Relaxed structures: R-3m Bi3Se4(0001) on P-6m2 NbN(10-11)

4 cells of Bi3Se4(0001) on 6 of NbN(10-11), with [10-10] along [10-1-2]; the film is strained by +2.6% and +2.2% in the plane and −3.8% along its normal. The learned potential PET-MAD placed the film on the substrate, for up to three pairs of terminations. DFT then relaxed up to 6 Å on each side of the interface, with the rest of the substrate held and the rest of the film rigid, and the same atoms of each slab alone.

The interface (12 Bi, 42 N, 42 Nb and 16 Se atoms), relaxed in r2SCAN+rVV10:
112
Lattice="0 7.6866 0 -8.8442 0 0 0 0 38.4" pbc="T T F"
N -5.896 2.883 7.32
N -2.948 2.883 7.32
N 0 2.883 7.32
N -7.37 6.727 7.32
N -4.422 6.727 7.32
N -1.474 6.727 7.32
Nb -7.363 1.405 7.566
Nb -4.415 1.405 7.566
Nb -1.467 1.405 7.566
Nb -8.837 5.249 7.566
Nb -5.889 5.249 7.566
Nb -2.941 5.249 7.566
N -8.843 0.846 9.146
N -5.895 0.846 9.146
N -2.947 0.846 9.146
N -7.369 4.689 9.146
N -4.421 4.689 9.146
N -1.473 4.689 9.146
Nb -8.842 3.038 9.442
Nb -5.894 3.038 9.442
Nb -2.946 3.038 9.442
Nb -7.368 6.881 9.442
Nb -4.42 6.881 9.442
Nb -1.472 6.881 9.442
N -7.37 2.537 11.057
N -4.422 2.537 11.057
N -1.474 2.537 11.057
N -5.896 6.381 11.057
N -2.948 6.381 11.057
N 0 6.381 11.057
Nb -8.843 0.903 11.37
Nb -5.895 0.903 11.37
Nb -2.947 0.903 11.37
Nb -7.369 4.747 11.37
Nb -4.421 4.747 11.37
Nb -1.473 4.747 11.37
N -7.37 0.394 12.96
N -4.422 0.394 12.96
N -1.474 0.394 12.96
N -5.896 4.238 12.96
N -2.948 4.238 12.96
N 0 4.238 12.96
Nb -7.37 2.599 13.278
Nb -4.422 2.599 13.278
Nb -1.474 2.599 13.278
Nb -5.896 6.442 13.278
Nb -2.948 6.442 13.278
Nb 0 6.442 13.278
N -8.842 2.092 14.862
N -5.895 2.09 14.877
N -2.951 2.09 14.87
N -7.366 5.936 14.87
N -4.424 5.933 14.878
N -1.476 5.935 14.864
Nb -4.424 0.447 15.187
Nb -7.368 0.451 15.18
Nb -1.475 0.452 15.174
Nb -5.895 4.29 15.188
Nb -2.951 4.292 15.182
Nb 0.001 4.297 15.177
N -7.366 3.8 16.794
N -4.428 3.793 16.813
N -1.474 3.8 16.772
N -8.842 7.645 16.775
N -5.892 7.64 16.808
N -2.952 7.638 16.791
Nb -5.897 2.147 17.119
Nb -2.95 2.148 17.094
Nb -8.841 2.153 17.082
Nb -7.365 5.992 17.097
Nb -4.423 5.982 17.118
Nb -1.475 5.988 17.084
N -7.388 1.673 18.61
N -4.415 1.663 18.606
N -1.465 1.671 18.569
N -5.9 5.515 18.61
N -2.937 5.502 18.614
N -0.007 5.544 18.562
Nb -2.916 0.015 18.981
Nb -0.02 0.044 18.956
Nb -4.411 3.826 19.049
Nb -7.431 3.872 19.012
Nb -1.455 3.864 18.985
Nb -5.891 7.679 19.027
Se -2.752 3.036 21.148
Se -7.477 6.972 21.088
Se -6.041 3.356 21.16
Se -4.314 7.29 21.198
Bi -1.423 7.241 21.662
Bi -0.336 4.298 21.762
Bi -4.222 4.815 22.975
Bi -6.4 1.011 23.097
Se -8.614 2.039 24.614
Se -4.267 2.37 24.627
Se -6.4 6.067 24.61
Se -2.174 5.949 24.797
Bi -6.488 3.508 26.262
Bi -2.066 3.508 26.262
Bi -8.699 7.351 26.262
Bi -4.277 7.351 26.262
Se -6.489 0.949 27.829
Se -2.067 0.949 27.829
Se -8.7 4.792 27.829
Se -4.278 4.792 27.829
Bi -8.698 2.233 29.754
Bi -4.277 2.233 29.754
Bi -6.487 6.076 29.754
Bi -2.065 6.076 29.754
Se -6.49 3.517 31.076
Se -2.068 3.517 31.076
Se -8.701 7.36 31.076
Se -4.279 7.36 31.076

The strained slab of R-3m Bi3Se4(0001) alone (12 Bi and 16 Se atoms), relaxed in r2SCAN+rVV10:
28
Lattice="0 7.6866 0 -8.8442 0 0 0 0 23.04" pbc="T T F"
Se -6.474 3.435 6.734
Se -2.052 3.436 6.735
Se -8.685 7.279 6.735
Se -4.263 7.279 6.735
Bi -6.474 0.898 8.042
Bi -2.052 0.899 8.041
Bi -8.685 4.742 8.041
Bi -4.263 4.742 8.041
Se -8.686 2.181 9.964
Se -4.264 2.18 9.964
Se -6.475 6.024 9.964
Se -2.053 6.024 9.964
Bi -6.475 3.484 11.517
Bi -2.053 3.484 11.517
Bi -8.686 7.327 11.517
Bi -4.264 7.327 11.517
Se -6.476 0.925 13.084
Se -2.054 0.925 13.084
Se -8.687 4.769 13.084
Se -4.265 4.769 13.084
Bi -8.685 2.209 15.009
Bi -4.263 2.209 15.009
Bi -6.474 6.052 15.009
Bi -2.052 6.052 15.009
Se -6.477 3.493 16.331
Se -2.055 3.493 16.331
Se -8.688 7.336 16.331
Se -4.266 7.336 16.331
